Relaxed surfaces of Hf5ZrN3 (C2/m)

Miller indices refer to the conventional cell with roughly a = 10.0 Å, b = 7.6 Å, c = 8.3 Å, beta = 116.2°. A slab's termination, or an adsorbate's site, needn't be the most stable one. Unless it was free, the lattice is the bulk crystal's, which may come from another functional.

A (001) slab (10 Hf, 6 N and 2 Zr atoms), relaxed in r2SCAN with the first 11 atoms held:
18
Lattice="6.2563 0 0 -1.7282 6.0128 0 0 0 21.4031" pbc="T T F"
N -0.613 5.173 6.333
Hf 5.646 0.459 6.38
Hf 2.503 0.853 6.6
Hf 4.399 3.371 6.6
Zr 1.212 3.799 6.717
N 4.298 1.475 7.716
Hf -0.624 5.181 8.715
Hf -0.174 2.056 8.947
N 1.165 3.834 8.947
Hf 2.505 5.612 8.947
Hf 2.955 2.486 9.179
N 6.043 0.161 10.203
Hf 1.555 0.771 11.347
Zr 1.116 3.871 11.272
Hf 4.216 4.306 11.347
Hf 4.653 1.207 11.509
N 2.96 2.482 11.569
N -0.337 4.965 12.27

A (001) slab with H added as an adsorbate (1 H, 10 Hf, 6 N and 2 Zr atoms), relaxed in r2SCAN with the first 7 atoms held:
19
Lattice="6.2563 0 0 -1.7282 6.0128 0 0 0 21.4031" pbc="T T F"
N -0.354 4.978 6.641
N 2.944 2.494 7.339
Hf 4.635 1.221 7.394
Hf 1.534 0.783 7.565
Zr 1.102 3.882 7.634
Hf 4.2 4.323 7.565
N 6.009 0.186 8.722
Hf 2.932 2.503 9.754
N 1.136 3.856 9.911
Hf -0.202 2.106 9.953
Hf 2.448 5.625 9.953
Hf -0.674 5.219 10.238
N 4.271 1.495 11.15
Zr 1.179 3.824 12.156
Hf 2.513 0.86 12.36
Hf 4.396 3.36 12.36
Hf 5.61 0.486 12.55
N -0.643 5.196 12.58
H 4.114 1.613 13.586

A (001) slab with H added as an adsorbate (1 H, 10 Hf, 6 N and 2 Zr atoms), relaxed in r2SCAN with the first 7 atoms held:
19
Lattice="6.2563 0 0 -1.7282 6.0128 0 0 0 21.4031" pbc="T T F"
N -0.354 4.978 6.641
N 2.944 2.494 7.339
Hf 4.635 1.221 7.394
Hf 1.534 0.783 7.565
Zr 1.102 3.882 7.634
Hf 4.2 4.323 7.565
N 6.009 0.186 8.722
Hf 2.935 2.51 9.746
N 1.137 3.857 9.918
Hf 2.445 5.62 9.944
Hf -0.188 2.105 9.958
Hf -0.67 5.204 10.233
N 4.267 1.497 11.202
Zr 1.216 3.804 12.204
Hf 2.466 0.855 12.321
Hf 4.396 3.389 12.335
Hf 5.607 0.469 12.51
N -0.615 5.17 12.563
H 2.674 2.693 13.221

A (001) slab with H added as an adsorbate (1 H, 10 Hf, 6 N and 2 Zr atoms), relaxed in r2SCAN with the first 7 atoms held:
19
Lattice="6.2563 0 0 -1.7282 6.0128 0 0 0 21.4031" pbc="T T F"
N -0.354 4.978 6.641
N 2.944 2.494 7.339
Hf 4.635 1.221 7.394
Hf 1.534 0.783 7.565
Zr 1.102 3.882 7.634
Hf 4.2 4.323 7.565
N 6.009 0.186 8.722
Hf 2.897 2.455 9.748
Hf -0.234 2.147 9.893
N 1.137 3.86 9.919
Hf 2.505 5.592 10.005
Hf -0.604 5.296 10.246
N 4.295 1.511 11.199
Hf 4.337 3.523 12.248
Zr 1.125 3.702 12.199
Hf 2.603 0.856 12.371
Hf 5.759 0.683 12.533
N -0.593 5.212 12.563
H 1.052 1.839 13.321

A (001) slab with N added as an adsorbate (10 Hf, 7 N and 2 Zr atoms), relaxed in r2SCAN with the first 11 atoms held:
19
Lattice="6.2563 0 0 -1.7282 6.0128 0 0 0 21.4031" pbc="T T F"
N -0.613 5.173 6.333
Hf 5.646 0.459 6.38
Hf 2.503 0.853 6.6
Hf 4.399 3.371 6.6
Zr 1.212 3.799 6.717
N 4.298 1.475 7.716
Hf -0.624 5.181 8.715
Hf -0.174 2.056 8.947
N 1.165 3.834 8.947
Hf 2.505 5.612 8.947
Hf 2.955 2.486 9.179
N 6.015 0.057 10.195
Zr 1.19 4.026 11.314
Hf 1.347 0.919 11.428
Hf 4.4 4.165 11.364
Hf 4.499 1.069 11.512
N -0.255 2.423 11.503
N 2.888 2.464 11.555
N -0.254 5.154 12.328

A (001) slab (10 Hf, 6 N and 2 Zr atoms), relaxed in r2SCAN with the first 7 atoms held:
18
Lattice="6.2563 0 0 -1.7282 6.0128 0 0 0 21.4031" pbc="T T F"
N -0.354 4.978 6.641
N 2.944 2.494 7.339
Hf 4.635 1.221 7.394
Hf 1.534 0.783 7.565
Zr 1.102 3.882 7.634
Hf 4.2 4.323 7.565
N 6.009 0.186 8.722
Hf 2.928 2.504 9.747
Hf -0.196 2.109 9.949
N 1.136 3.856 9.904
Hf 2.449 5.618 9.951
Hf -0.672 5.221 10.248
N 4.273 1.494 11.188
Zr 1.181 3.824 12.175
Hf 2.48 0.875 12.317
Hf 4.372 3.392 12.315
Hf 5.613 0.489 12.528
N -0.65 5.202 12.607

A (001) slab with OH added as an adsorbate (1 H, 10 Hf, 6 N, 1 O and 2 Zr atoms), relaxed in r2SCAN with the first 7 atoms held:
20
Lattice="6.2563 0 0 -1.7282 6.0128 0 0 0 21.4031" pbc="T T F"
N -0.354 4.978 6.641
N 2.944 2.494 7.339
Hf 4.635 1.221 7.394
Hf 1.534 0.783 7.565
Zr 1.102 3.882 7.634
Hf 4.2 4.323 7.565
N 6.009 0.186 8.722
Hf 2.941 2.496 9.761
N 1.142 3.852 9.894
Hf -0.197 2.097 9.969
Hf 2.46 5.622 9.971
Hf -0.666 5.215 10.218
N 4.277 1.491 11.167
Zr 1.181 3.82 12.131
Hf 2.487 0.862 12.355
Hf 4.386 3.388 12.353
N -0.634 5.19 12.545
Hf 5.644 0.465 12.579
O 4.121 1.61 13.722
H 3.993 1.707 14.669

A (001) slab with OH added as an adsorbate (1 H, 10 Hf, 6 N, 1 O and 2 Zr atoms), relaxed in r2SCAN with the first 11 atoms held:
20
Lattice="6.2563 0 0 -1.7282 6.0128 0 0 0 21.4031" pbc="T T F"
N -0.613 5.173 6.333
Hf 5.646 0.459 6.38
Hf 2.503 0.853 6.6
Hf 4.399 3.371 6.6
Zr 1.212 3.799 6.717
N 4.298 1.475 7.716
Hf -0.624 5.181 8.715
Hf -0.174 2.056 8.947
N 1.165 3.834 8.947
Hf 2.505 5.612 8.947
Hf 2.955 2.486 9.179
N 6.049 0.156 10.224
Hf 1.57 0.77 11.303
Zr 1.133 3.876 11.261
Hf 4.256 4.31 11.4
Hf 4.637 1.165 11.555
N 2.985 2.48 11.551
N -0.278 5.018 12.304
O 2.86 5.368 12.733
H 2.916 5.291 13.691

A (001) slab with OH added as an adsorbate (1 H, 10 Hf, 6 N, 1 O and 2 Zr atoms), relaxed in r2SCAN with the first 11 atoms held:
20
Lattice="6.2563 0 0 -1.7282 6.0128 0 0 0 21.4031" pbc="T T F"
N -0.613 5.173 6.333
Hf 5.646 0.459 6.38
Hf 2.503 0.853 6.6
Hf 4.399 3.371 6.6
Zr 1.212 3.799 6.717
N 4.298 1.475 7.716
Hf -0.624 5.181 8.715
Hf -0.174 2.056 8.947
N 1.165 3.834 8.947
Hf 2.505 5.612 8.947
Hf 2.955 2.486 9.179
N 6.036 0.166 10.218
Zr 1.104 3.88 11.219
Hf 1.558 0.731 11.337
Hf 4.256 4.313 11.337
N 2.941 2.497 11.53
Hf 4.651 1.209 11.592
N -0.295 4.934 12.335
O 5.609 0.487 13.16
H -1.693 5.986 13.61

A (001) slab (20 Hf, 12 N and 4 Zr atoms), relaxed in RPBE with the first 18 atoms held:
36
Lattice="6.3206 0 0 -1.7343 6.078 0 0 0 28.945" pbc="T T F"
N 2.318 3.02 6.307
Hf 0.574 4.336 6.36
Hf 1.065 1.199 6.583
Hf 3.725 4.725 6.583
Zr 4.154 1.635 6.719
N -0.786 5.363 7.74
Hf 2.29 3.041 8.752
Hf -0.874 3.467 8.949
Hf 1.013 5.967 8.949
N 4.118 1.662 8.96
Hf 5.906 0.313 9.19
N 0.936 4.063 10.217
Zr 4.015 1.74 11.243
N 5.833 0.368 11.469
Hf 0.855 2.173 11.462
Hf 2.731 4.66 11.462
Hf -0.433 5.096 11.692
N 2.645 2.774 12.712
Hf 5.716 0.456 13.739
Hf 2.561 0.89 13.948
Hf 4.433 3.371 13.948
N -0.543 5.179 13.947
Zr 1.284 3.801 14.182
N 4.359 1.48 15.199
Hf -0.618 5.236 16.149
Hf -0.146 2.085 16.479
N 1.179 3.88 16.511
Hf 2.541 5.646 16.479
Hf 3.014 2.495 16.665
N 6.117 0.154 17.686
Zr 1.165 3.89 18.814
Hf 1.581 0.765 18.856
Hf 4.284 4.348 18.856
Hf 4.718 1.209 19.047
N 3.016 2.494 19.092
N -0.305 5 19.778

A (001) slab with H added as an adsorbate (1 H, 20 Hf, 12 N and 4 Zr atoms), relaxed in RPBE with the first 18 atoms held:
37
Lattice="6.3206 0 0 -1.7343 6.078 0 0 0 28.945" pbc="T T F"
N -0.325 5.015 6.641
N 2.985 2.517 7.349
Hf 4.695 1.226 7.402
Hf 1.552 0.787 7.563
Hf 4.255 4.37 7.563
Zr 1.122 3.922 7.656
N 6.091 0.173 8.748
Hf 2.99 2.513 9.758
Hf -0.169 2.081 9.991
N 1.185 3.875 9.991
Hf 2.539 5.67 9.991
Hf -0.621 5.238 10.225
N 4.353 1.484 11.238
Zr 1.274 3.808 12.263
Hf 2.558 0.888 12.482
Hf 4.434 3.375 12.482
N -0.544 5.18 12.489
Hf 5.723 0.451 12.712
N 2.645 2.773 13.723
Hf -0.433 5.087 14.757
N 5.834 0.366 14.972
Hf 0.873 2.165 14.978
Hf 2.733 4.658 14.963
Zr 4.024 1.748 15.199
N 0.939 4.064 16.212
Hf 5.9 0.299 17.252
N 4.121 1.667 17.482
Hf -0.858 3.468 17.504
Hf 1.001 5.98 17.477
Hf 2.311 3.06 17.67
N -0.778 5.371 18.658
Zr 4.148 1.628 19.702
Hf 1.086 1.187 19.875
Hf 3.789 4.712 19.903
N 2.336 3.029 20.09
Hf 0.606 4.362 20.087
H -0.915 5.505 21.126

A (001) slab with H added as an adsorbate (1 H, 20 Hf, 12 N and 4 Zr atoms), relaxed in RPBE with the first 18 atoms held:
37
Lattice="6.3206 0 0 -1.7343 6.078 0 0 0 28.945" pbc="T T F"
N -0.325 5.015 6.641
N 2.985 2.517 7.349
Hf 4.695 1.226 7.402
Hf 1.552 0.787 7.563
Hf 4.255 4.37 7.563
Zr 1.122 3.922 7.656
N 6.091 0.173 8.748
Hf 2.99 2.513 9.758
Hf -0.169 2.081 9.991
N 1.185 3.875 9.991
Hf 2.539 5.67 9.991
Hf -0.621 5.238 10.225
N 4.353 1.484 11.238
Zr 1.274 3.808 12.263
Hf 2.558 0.888 12.482
Hf 4.434 3.375 12.482
N -0.544 5.18 12.489
Hf 5.723 0.451 12.712
N 2.647 2.774 13.723
Hf -0.425 5.095 14.759
N 5.836 0.366 14.967
Hf 0.865 2.168 14.968
Hf 2.743 4.646 14.976
Zr 4.015 1.733 15.203
N 0.937 4.063 16.209
Hf 5.915 0.316 17.246
N 4.123 1.657 17.487
Hf -0.877 3.466 17.484
Hf 1.02 5.96 17.498
Hf 2.293 3.027 17.673
N -0.787 5.358 18.71
Zr 4.202 1.607 19.737
Hf 1.092 1.191 19.87
Hf 3.724 4.702 19.859
N 2.356 2.986 20.095
Hf 0.579 4.312 20.059
H 5.682 0.477 20.79

A (001) slab with H added as an adsorbate (1 H, 20 Hf, 12 N and 4 Zr atoms), relaxed in RPBE with the first 18 atoms held:
37
Lattice="6.3206 0 0 -1.7343 6.078 0 0 0 28.945" pbc="T T F"
N -0.325 5.015 6.641
N 2.985 2.517 7.349
Hf 4.695 1.226 7.402
Hf 1.552 0.787 7.563
Hf 4.255 4.37 7.563
Zr 1.122 3.922 7.656
N 6.091 0.173 8.748
Hf 2.99 2.513 9.758
Hf -0.169 2.081 9.991
N 1.185 3.875 9.991
Hf 2.539 5.67 9.991
Hf -0.621 5.238 10.225
N 4.353 1.484 11.238
Zr 1.274 3.808 12.263
Hf 2.558 0.888 12.482
Hf 4.434 3.375 12.482
N -0.544 5.18 12.489
Hf 5.723 0.451 12.712
N 2.644 2.77 13.726
Hf -0.451 5.068 14.76
Hf 2.714 4.677 14.942
N 5.831 0.364 14.972
Hf 0.897 2.154 15.001
Zr 4.054 1.783 15.204
N 0.946 4.069 16.207
Hf 5.864 0.246 17.242
Hf 0.966 6.029 17.416
N 4.129 1.681 17.489
Hf -0.792 3.444 17.55
Hf 2.378 3.145 17.683
N -0.753 5.39 18.709
Zr 4.104 1.539 19.732
Hf 1.032 1.354 19.764
Hf 3.862 4.725 19.914
N 2.387 3.047 20.086
Hf 0.738 4.545 20.076
H 2.296 5.724 20.879

A (001) slab with N added as an adsorbate (20 Hf, 13 N and 4 Zr atoms), relaxed in RPBE with the first 18 atoms held:
37
Lattice="6.3206 0 0 -1.7343 6.078 0 0 0 28.945" pbc="T T F"
N -0.325 5.015 6.641
N 2.985 2.517 7.349
Hf 4.695 1.226 7.402
Hf 1.552 0.787 7.563
Hf 4.255 4.37 7.563
Zr 1.122 3.922 7.656
N 6.091 0.173 8.748
Hf 2.99 2.513 9.758
Hf -0.169 2.081 9.991
N 1.185 3.875 9.991
Hf 2.539 5.67 9.991
Hf -0.621 5.238 10.225
N 4.353 1.484 11.238
Zr 1.274 3.808 12.263
Hf 2.558 0.888 12.482
Hf 4.434 3.375 12.482
N -0.544 5.18 12.489
Hf 5.723 0.451 12.712
N 2.643 2.769 13.726
Hf -0.464 5.053 14.761
Hf 2.7 4.695 14.927
N 5.83 0.36 14.979
Hf 0.916 2.146 15.026
Zr 4.079 1.816 15.208
N 0.943 4.071 16.209
Hf 5.849 0.214 17.252
Hf 0.952 6.059 17.366
N 4.144 1.691 17.491
Hf -0.725 3.421 17.589
Hf 2.432 3.192 17.657
N -0.697 5.498 18.725
Zr 4.114 1.564 19.736
Hf 0.948 1.48 19.764
Hf 4.026 4.63 19.989
N 2.455 3.112 20.088
Hf 0.815 4.573 20.06
N -0.678 3.052 20.156

A (001) slab with N added as an adsorbate (20 Hf, 13 N and 4 Zr atoms), relaxed in RPBE with the first 18 atoms held:
37
Lattice="6.3206 0 0 -1.7343 6.078 0 0 0 28.945" pbc="T T F"
N 2.318 3.02 6.307
Hf 0.574 4.336 6.36
Hf 1.065 1.199 6.583
Hf 3.725 4.725 6.583
Zr 4.154 1.635 6.719
N -0.786 5.363 7.74
Hf 2.29 3.041 8.752
Hf -0.874 3.467 8.949
Hf 1.013 5.967 8.949
N 4.118 1.662 8.96
Hf 5.906 0.313 9.19
N 0.936 4.063 10.217
Zr 4.015 1.74 11.243
N 5.833 0.368 11.469
Hf 0.855 2.173 11.462
Hf 2.731 4.66 11.462
Hf -0.433 5.096 11.692
N 2.645 2.774 12.712
Hf 5.751 0.495 13.732
Hf 2.6 0.845 13.905
Hf 4.38 3.397 14.001
N -0.543 5.183 13.962
Zr 1.224 3.727 14.191
N 4.361 1.468 15.19
Hf -0.56 5.32 16.172
Hf 2.599 5.557 16.361
N 1.15 3.852 16.519
Hf -0.306 2.133 16.589
Hf 2.881 2.344 16.643
N 6.017 0.017 17.67
Zr 1.165 4.013 18.82
Hf 4.392 4.145 18.843
Hf 1.258 0.888 18.992
Hf 4.451 1.001 19.02
N -0.353 2.396 19.021
N 2.837 2.43 19.08
N -0.315 5.13 19.822

A (001) slab (20 Hf, 12 N and 4 Zr atoms), relaxed in RPBE with the first 18 atoms held:
36
Lattice="6.3206 0 0 -1.7343 6.078 0 0 0 28.945" pbc="T T F"
N -0.325 5.015 6.641
N 2.985 2.517 7.349
Hf 4.695 1.226 7.402
Hf 1.552 0.787 7.563
Hf 4.255 4.37 7.563
Zr 1.122 3.922 7.656
N 6.091 0.173 8.748
Hf 2.99 2.513 9.758
Hf -0.169 2.081 9.991
N 1.185 3.875 9.991
Hf 2.539 5.67 9.991
Hf -0.621 5.238 10.225
N 4.353 1.484 11.238
Zr 1.274 3.808 12.263
Hf 2.558 0.888 12.482
Hf 4.434 3.375 12.482
N -0.544 5.18 12.489
Hf 5.723 0.451 12.712
N 2.645 2.773 13.725
Hf -0.429 5.094 14.759
N 5.834 0.369 14.969
Hf 0.865 2.17 14.971
Hf 2.739 4.651 14.973
Zr 4.018 1.736 15.201
N 0.939 4.06 16.207
Hf 5.914 0.309 17.247
N 4.122 1.66 17.479
Hf -0.87 3.465 17.488
Hf 1.02 5.962 17.49
Hf 2.293 3.037 17.683
N -0.781 5.358 18.7
Zr 4.161 1.634 19.718
Hf 1.072 1.194 19.855
Hf 3.727 4.721 19.852
N 2.323 3.015 20.13
Hf 0.576 4.328 20.077

A (001) slab with OH added as an adsorbate (1 H, 20 Hf, 12 N, 1 O and 4 Zr atoms), relaxed in RPBE with the first 18 atoms held:
38
Lattice="6.3206 0 0 -1.7343 6.078 0 0 0 28.945" pbc="T T F"
N -0.325 5.015 6.641
N 2.985 2.517 7.349
Hf 4.695 1.226 7.402
Hf 1.552 0.787 7.563
Hf 4.255 4.37 7.563
Zr 1.122 3.922 7.656
N 6.091 0.173 8.748
Hf 2.99 2.513 9.758
Hf -0.169 2.081 9.991
N 1.185 3.875 9.991
Hf 2.539 5.67 9.991
Hf -0.621 5.238 10.225
N 4.353 1.484 11.238
Zr 1.274 3.808 12.263
Hf 2.558 0.888 12.482
Hf 4.434 3.375 12.482
N -0.544 5.18 12.489
Hf 5.723 0.451 12.712
N 2.646 2.773 13.721
Hf -0.427 5.09 14.759
N 5.835 0.366 14.972
Hf 0.867 2.168 14.966
Hf 2.739 4.651 14.965
Zr 4.019 1.739 15.2
N 0.938 4.062 16.212
Hf 5.92 0.301 17.253
N 4.124 1.658 17.466
Hf -0.862 3.465 17.51
Hf 1.017 5.958 17.507
Hf 2.302 3.036 17.654
N -0.779 5.358 18.681
Zr 4.154 1.633 19.677
Hf 1.077 1.198 19.875
Hf 3.733 4.714 19.878
N 2.335 3.008 20.058
Hf 0.621 4.306 20.114
O -0.919 5.467 21.279
H -1.045 5.562 22.236

A (001) slab with OH added as an adsorbate (1 H, 20 Hf, 12 N, 1 O and 4 Zr atoms), relaxed in RPBE with the first 18 atoms held:
38
Lattice="6.3206 0 0 -1.7343 6.078 0 0 0 28.945" pbc="T T F"
N 2.318 3.02 6.307
Hf 0.574 4.336 6.36
Hf 1.065 1.199 6.583
Hf 3.725 4.725 6.583
Zr 4.154 1.635 6.719
N -0.786 5.363 7.74
Hf 2.29 3.041 8.752
Hf -0.874 3.467 8.949
Hf 1.013 5.967 8.949
N 4.118 1.662 8.96
Hf 5.906 0.313 9.19
N 0.936 4.063 10.217
Zr 4.015 1.74 11.243
N 5.833 0.368 11.469
Hf 0.855 2.173 11.462
Hf 2.731 4.66 11.462
Hf -0.433 5.096 11.692
N 2.645 2.774 12.712
Hf 5.745 0.496 13.733
Hf 2.599 0.847 13.901
Hf 4.375 3.396 14.001
N -0.545 5.183 13.959
Zr 1.226 3.732 14.187
N 4.344 1.468 15.203
Hf -0.557 5.32 16.172
Hf 2.591 5.564 16.374
N 1.148 3.854 16.488
Hf -0.278 2.109 16.582
Hf 2.864 2.337 16.661
N 6.036 0.088 17.705
Hf 4.302 4.167 18.704
Zr 1.179 3.997 18.765
Hf 1.323 0.765 19.05
Hf 4.519 1.02 19.086
N 2.866 2.399 19.064
N -0.413 4.868 19.779
O -0.249 1.201 20.567
H 6.089 0.537 21.28

A (001) slab with OH added as an adsorbate (1 H, 20 Hf, 12 N, 1 O and 4 Zr atoms), relaxed in RPBE with the first 18 atoms held:
38
Lattice="6.3206 0 0 -1.7343 6.078 0 0 0 28.945" pbc="T T F"
N 2.318 3.02 6.307
Hf 0.574 4.336 6.36
Hf 1.065 1.199 6.583
Hf 3.725 4.725 6.583
Zr 4.154 1.635 6.719
N -0.786 5.363 7.74
Hf 2.29 3.041 8.752
Hf -0.874 3.467 8.949
Hf 1.013 5.967 8.949
N 4.118 1.662 8.96
Hf 5.906 0.313 9.19
N 0.936 4.063 10.217
Zr 4.015 1.74 11.243
N 5.833 0.368 11.469
Hf 0.855 2.173 11.462
Hf 2.731 4.66 11.462
Hf -0.433 5.096 11.692
N 2.645 2.774 12.712
Hf 5.713 0.459 13.737
Hf 2.557 0.891 13.945
Hf 4.431 3.374 13.945
N -0.544 5.18 13.952
Zr 1.284 3.801 14.187
N 4.361 1.479 15.212
Hf -0.616 5.234 16.165
Hf -0.158 2.088 16.499
N 1.178 3.88 16.481
Hf 2.535 5.657 16.499
Hf 2.995 2.509 16.642
N 6.102 0.165 17.716
Hf 1.599 0.742 18.832
Zr 1.145 3.905 18.759
Hf 4.312 4.336 18.832
N 2.983 2.518 19.054
Hf 4.71 1.215 19.158
N -0.298 4.994 19.821
O 5.52 0.604 20.86
H 6.19 0.099 21.346

A (31-3) slab (50 Hf, 30 N and 10 Zr atoms), relaxed in r2SCAN with the first 30 atoms held:
90
Lattice="9.7753 0 0 -3.2581 11.9097 0 0 0 26.2906" pbc="T T F"
N 1.63 1.206 11.109
N 4.887 1.207 11.113
N 8.148 1.205 11.106
Hf 1.627 5.267 11.382
Hf 4.88 5.266 11.378
Zr 8.152 5.267 11.38
Hf 0.001 11.661 11.605
Hf 3.259 11.658 11.598
Hf 6.518 11.656 11.591
N 3.259 9.548 12.307
N 6.538 9.542 12.29
N -0.02 9.553 12.323
Hf 0.001 7.439 13.023
Hf 3.259 7.437 13.015
Hf 6.518 7.434 13.008
Zr 1.624 1.919 13.233
Hf 4.896 1.919 13.235
Hf 8.149 1.918 13.231
N -1.629 5.98 13.504
N 1.629 5.981 13.508
N 4.89 5.978 13.501
Hf -1.631 10.041 13.777
Hf 1.622 10.04 13.774
Zr 4.894 10.041 13.775
Hf 0.001 4.525 14
Hf 3.259 4.522 13.993
Hf 6.518 4.52 13.986
N -0.02 2.417 14.718
N 3.259 2.412 14.702
N 6.538 2.406 14.685
N 0.02 11.849 8.026
N 3.262 11.855 8.048
N 6.493 11.854 8.045
Hf 0.002 9.867 8.441
Hf 3.26 9.868 8.447
N 1.63 8.453 8.545
Hf 6.513 9.871 8.461
Hf 1.632 4.233 8.593
Zr 4.873 4.208 8.557
Hf 8.156 4.22 8.604
N -1.631 8.46 8.576
N 4.889 8.456 8.584
Zr 1.633 0.888 8.808
Hf 4.892 0.835 8.871
Hf 8.137 0.873 8.851
Hf 0 6.91 9.095
Hf 3.259 6.909 9.11
Hf 6.515 6.91 9.119
N 0.019 4.786 9.884
N 3.246 4.796 9.909
N 6.508 4.786 9.884
Hf 0.004 2.723 10.767
Hf 3.256 2.725 10.767
Hf 6.516 2.726 10.764
Hf -1.628 8.978 10.881
Zr 1.623 8.97 10.873
Hf 4.893 8.976 10.889
Hf 3.257 0.314 15.529
Hf 6.525 0.314 15.542
Hf -0.006 0.317 15.558
Zr -1.636 6.564 15.681
Hf 1.638 6.565 15.702
Hf 4.886 6.566 15.678
N -1.635 10.738 15.9
N 1.635 10.738 15.89
N 4.888 10.745 15.916
Hf 1.625 2.99 16.13
Zr 4.894 2.997 16.142
Hf 8.146 2.986 16.137
Hf 0.002 9.197 16.303
Hf 3.264 9.203 16.312
Hf 6.509 9.206 16.314
N 3.27 7.089 17.148
N 0.008 7.098 17.17
N 6.499 7.098 17.17
Hf 0.002 4.947 17.967
Hf 3.258 4.946 17.977
Hf 6.517 4.948 17.991
Hf -1.605 11.103 18.044
Hf 1.614 11.114 18.031
Zr 4.879 11.101 18.108
N 1.628 3.37 18.417
N 8.147 3.369 18.425
Hf -1.634 7.649 18.447
Hf 0.002 1.931 18.512
Hf 3.256 1.928 18.52
Hf 6.518 1.932 18.523
N 4.889 3.37 18.458
Hf 4.883 7.636 18.458
Zr 1.641 7.665 18.501

A (13-1) slab (50 Hf, 30 N and 10 Zr atoms), relaxed in r2SCAN with the first 30 atoms held:
90
Lattice="9.7753 0 0 0.0009 11.9755 0 0 0 26.2073" pbc="T T F"
N 1.63 1.179 11.562
N 4.888 1.183 11.56
N 8.145 1.186 11.559
Hf 1.622 11.03 12.265
Zr 4.894 11.032 12.264
Hf 8.144 11.033 12.264
Hf 0 5.473 12.486
Hf 3.259 5.488 12.481
Hf 6.517 5.48 12.483
N 9.756 9.577 12.746
N 6.538 9.544 12.757
N 3.259 9.561 12.751
Hf 0 1.666 13.02
Hf 3.258 1.658 13.021
Hf 6.517 1.673 13.017
Zr 1.624 8.09 13.238
Hf 4.896 8.092 13.238
Hf 8.149 8.088 13.239
N 1.63 5.963 13.942
N 4.887 5.967 13.941
N 8.148 5.96 13.943
Zr 1.635 3.836 14.646
Hf 4.885 3.838 14.646
Hf 8.138 3.834 14.647
Hf 0.001 10.268 14.863
Hf 3.259 10.26 14.864
Hf 6.518 10.253 14.868
N 3.279 2.349 15.139
N 0 2.366 15.133
N 6.497 2.382 15.128
Zr 1.635 1.704 7.727
Hf 4.889 1.68 7.748
Hf 8.138 1.696 7.773
Hf 0.011 7.915 7.814
Hf 3.257 7.92 7.821
Hf 6.509 7.904 7.818
N 3.28 0.221 7.858
N -0.001 0.253 7.859
N 6.496 0.256 7.853
Hf 0.001 4.443 8.231
Hf 6.517 4.429 8.23
Hf 3.255 4.454 8.224
Hf 1.636 10.64 8.303
Hf 4.884 10.626 8.3
Zr 8.145 10.63 8.275
N 1.631 8.472 9.108
N 4.886 8.461 9.109
N 8.147 8.466 9.088
Hf 4.881 6.345 9.969
Hf 1.63 6.352 9.965
Zr 8.153 6.352 9.968
Hf 0.002 0.619 10.13
Hf 3.256 0.613 10.131
Hf 6.517 0.616 10.132
N 0.017 4.783 10.37
N 3.24 4.811 10.36
N 6.518 4.797 10.363
Hf 3.259 8.992 10.587
Hf 6.52 8.988 10.582
Hf 9.773 9.002 10.576
Hf 1.631 3.301 10.734
Zr 4.882 3.297 10.736
Hf 8.149 3.3 10.732
Hf 0.001 6.528 15.361
Hf 3.259 6.538 15.358
Hf 6.516 6.527 15.361
Hf 1.637 0.831 15.462
Hf 4.886 0.826 15.467
Zr 8.14 0.827 15.463
N 1.631 10.738 16.349
N 4.887 10.731 16.353
N 8.146 10.737 16.371
Hf 1.632 8.602 17.13
Hf 4.884 8.588 17.123
Zr 8.148 8.599 17.145
Hf 0.001 2.691 17.367
Hf 3.257 2.659 17.381
Hf 6.518 2.672 17.376
N 6.51 7.031 17.646
N 3.246 7.066 17.646
Hf 0.01 11.314 17.643
Hf 3.259 11.298 17.642
Hf 6.509 11.304 17.645
N 0.019 7.021 17.658
Hf 1.638 5.624 17.771
Zr 4.877 5.598 17.816
Hf 8.148 5.619 17.764
N 1.633 3.623 18.137
N 8.143 3.626 18.145
N 4.887 3.576 18.165

A (221) slab (50 Hf, 30 N and 10 Zr atoms), relaxed in r2SCAN with the first 27 atoms held:
90
Lattice="6.2563 0 0 -1.2593 18.0923 0 0 0 27.3018" pbc="T T F"
Hf 3.041 2.306 11.406
Hf 4.702 8.342 11.405
Hf 0.107 14.38 11.406
N 0 0 12.412
N 1.645 6.037 12.427
N 3.352 12.056 12.396
Hf 4.89 3.713 13.417
Hf 0.295 9.75 13.418
Hf 1.956 15.787 13.417
Hf 4.467 0.582 13.649
N 3.115 2.367 13.642
Hf 1.758 4.152 13.641
Hf -0.124 6.618 13.645
N 4.775 8.403 13.644
Hf 3.424 10.187 13.637
Zr 1.547 12.65 13.639
N 0.188 14.431 13.643
Zr 5.084 16.211 13.647
Hf 1.339 1.019 13.869
Hf 3.001 7.057 13.869
Hf 4.676 13.075 13.869
N -0.01 4.733 14.86
N 1.634 10.77 14.875
N 3.279 16.806 14.89
Hf 3.189 2.427 15.881
Hf 4.849 8.464 15.881
Hf 0.268 14.482 15.881
N 3.376 2.547 7.93
N 0.328 5 8.547
Hf 0.346 0.213 8.597
Hf 2.045 6.332 8.619
N 1.941 11.029 8.553
Hf 3.656 12.364 8.609
N 3.606 17.029 8.558
Hf 3.487 0.668 8.745
Hf 1.609 3.177 8.741
Hf 5.198 6.735 8.818
Zr 3.271 9.25 8.779
Zr 0.544 12.743 8.776
Hf 4.89 15.243 8.837
Hf 4.803 3.666 8.875
Hf 0.204 9.657 8.997
Hf 1.823 15.67 8.988
N 1.736 1.296 9.899
N 3.38 7.346 9.947
N 5.003 13.359 9.974
Hf 0.342 5.045 10.955
Hf 2.009 11.057 10.966
Hf 3.679 17.075 10.978
Zr -0.086 1.89 11.135
N 4.796 3.643 11.103
Zr 3.463 5.438 11.16
Hf 1.592 7.927 11.18
N 0.213 9.684 11.179
Hf 5.128 11.48 11.161
Hf 3.243 13.957 11.184
N 1.865 15.722 11.175
Hf 0.547 17.516 11.167
N 1.423 1.08 16.111
Hf 0.039 2.836 16.094
Zr 4.431 5.328 16.132
Zr 1.716 8.866 16.14
Hf -0.164 11.356 16.142
Hf 3.394 14.899 16.125
Hf 1.511 17.381 16.136
N 3.095 7.119 16.174
N 4.771 13.15 16.186
Hf 1.299 5.718 16.327
Hf 2.958 11.759 16.322
Hf 4.626 17.807 16.318
N 4.516 3.42 17.334
N -0.111 9.449 17.386
N 1.619 15.491 17.359
Hf 1.433 1.165 18.294
Hf 3.081 7.099 18.403
Hf 4.781 13.143 18.422
Zr 4.615 1.513 18.485
Hf 2.708 4.039 18.47
Hf 0.02 7.564 18.542
Hf 4.392 10.056 18.542
Hf 1.716 13.606 18.501
Zr -0.115 16.138 18.614
Hf 5.862 4.407 18.671
N 1.311 5.753 18.736
Hf 1.281 10.501 18.688
N 2.989 11.791 18.735
Hf 3.026 16.52 18.679
N 4.723 17.839 18.737
N 4.514 8.187 19.37
N -0.026 14.212 19.366
